Relaxed structures: Bi(0001) on Mg2SiO4(100) (olivine structure)

The metal film is strained to fit the substrate, and the learned potential PET-MAD placed it. DFT then relaxed the substrate's upper half and the film's two nearest planes, with the rest of the film rigid.

The substrate's slab alone (32 Mg, 64 O and 16 Si atoms), relaxed in r2SCAN+rVV10:
112
Lattice="0 4.7432 0 -23.8228 0 0 0 0 32.3758" pbc="T T F"
Mg -19.359 2.573 5.5
Mg -13.403 2.573 5.5
Mg -7.447 2.573 5.5
Mg -1.492 2.573 5.5
O -23.668 3.409 5.678
O -21.005 3.409 5.678
O -17.712 3.409 5.678
O -15.049 3.409 5.678
O -11.757 3.409 5.678
O -9.093 3.409 5.678
O -5.801 3.409 5.678
O -3.137 3.409 5.678
Si -22.336 2.757 6.356
Si -16.38 2.757 6.356
Si -10.425 2.757 6.356
Si -4.469 2.757 6.356
O -22.336 1.165 6.511
O -16.38 1.165 6.511
O -10.424 1.165 6.511
O -4.469 1.165 6.511
O -19.358 1.255 6.859
O -13.402 1.255 6.859
O -7.447 1.255 6.859
O -1.491 1.255 6.859
Mg -23.775 0.024 7.341
Mg -20.897 0.024 7.342
Mg -17.819 0.024 7.341
Mg -14.941 0.024 7.342
Mg -11.864 0.024 7.341
Mg -8.986 0.024 7.342
Mg -5.908 0.024 7.341
Mg -3.03 0.024 7.342
O -22.336 3.463 7.875
O -16.38 3.463 7.875
O -10.424 3.463 7.875
O -4.469 3.463 7.875
O -19.358 3.612 8.245
O -13.402 3.612 8.245
O -7.446 3.612 8.245
O -1.491 3.612 8.245
Si -19.358 2.004 8.363
Si -13.402 2.004 8.363
Si -7.446 2.004 8.363
Si -1.491 2.004 8.363
O -18.06 1.299 9.05
O -12.104 1.299 9.05
O -6.149 1.299 9.05
O -0.193 1.299 9.05
O -20.655 1.299 9.05
O -14.699 1.299 9.05
O -8.743 1.299 9.05
O -2.788 1.299 9.05
Mg -22.334 2.33 9.618
Mg -16.378 2.33 9.618
Mg -10.423 2.33 9.618
Mg -4.467 2.33 9.618
Mg -19.358 4.713 10.202
Mg -13.402 4.713 10.202
Mg -7.446 4.713 10.202
Mg -1.491 4.713 10.202
O -23.634 3.672 10.746
O -21.038 3.673 10.746
O -17.678 3.672 10.746
O -15.082 3.673 10.746
O -11.723 3.672 10.746
O -9.126 3.673 10.746
O -5.767 3.672 10.746
O -3.171 3.673 10.746
Si -22.336 4.378 11.431
Si -16.38 4.378 11.431
Si -10.425 4.378 11.431
Si -4.469 4.378 11.431
O -22.336 1.243 11.55
O -16.38 1.243 11.55
O -10.424 1.243 11.55
O -4.469 1.243 11.55
O -19.358 1.098 11.928
O -13.403 1.098 11.928
O -7.447 1.098 11.928
O -1.491 1.098 11.928
Mg -20.799 2.4 12.456
Mg -17.918 2.4 12.455
Mg -14.843 2.4 12.456
Mg -11.962 2.4 12.455
Mg -8.887 2.4 12.456
Mg -6.007 2.4 12.455
Mg -2.931 2.4 12.456
Mg -0.051 2.4 12.455
O -22.336 3.631 12.938
O -16.38 3.631 12.938
O -10.425 3.631 12.938
O -4.469 3.631 12.938
O -19.358 3.543 13.286
O -13.403 3.543 13.286
O -7.447 3.543 13.286
O -1.491 3.543 13.286
Si -19.358 0.391 13.447
Si -13.403 0.391 13.447
Si -7.447 0.391 13.447
Si -1.491 0.391 13.447
O -20.691 1.043 14.124
O -18.026 1.043 14.124
O -14.735 1.043 14.124
O -12.071 1.043 14.124
O -8.779 1.043 14.124
O -6.115 1.043 14.124
O -2.823 1.043 14.124
O -0.159 1.043 14.124
Mg -22.336 0.206 14.296
Mg -16.381 0.206 14.296
Mg -10.425 0.206 14.296
Mg -4.469 0.206 14.296

The strained film alone (36 Bi atoms), relaxed in r2SCAN+rVV10:
36
Lattice="0 4.7432 0 -23.8228 0 0 0 0 32.3758" pbc="T T F"
Bi -16.9 0.886 16.525
Bi -8.959 0.886 16.525
Bi -1.018 0.886 16.525
Bi -20.87 3.257 16.525
Bi -12.929 3.257 16.525
Bi -4.988 3.257 16.525
Bi -22.17 0.886 18.073
Bi -14.229 0.886 18.073
Bi -6.288 0.886 18.073
Bi -18.2 3.258 18.073
Bi -10.259 3.258 18.073
Bi -2.318 3.258 18.073
Bi -19.466 0.88 20.447
Bi -11.525 0.88 20.447
Bi -3.584 0.88 20.447
Bi -23.437 3.252 20.447
Bi -15.496 3.252 20.447
Bi -7.555 3.252 20.447
Bi -16.819 0.88 22.06
Bi -8.878 0.88 22.06
Bi -0.937 0.88 22.06
Bi -20.79 3.252 22.06
Bi -12.849 3.252 22.06
Bi -4.908 3.252 22.06
Bi -22.113 0.88 24.458
Bi -14.172 0.88 24.458
Bi -6.231 0.88 24.458
Bi -18.143 3.252 24.458
Bi -10.202 3.252 24.458
Bi -2.261 3.252 24.458
Bi -19.466 0.88 26.071
Bi -11.525 0.88 26.071
Bi -3.584 0.88 26.071
Bi -23.437 3.252 26.071
Bi -15.496 3.252 26.071
Bi -7.555 3.252 26.071
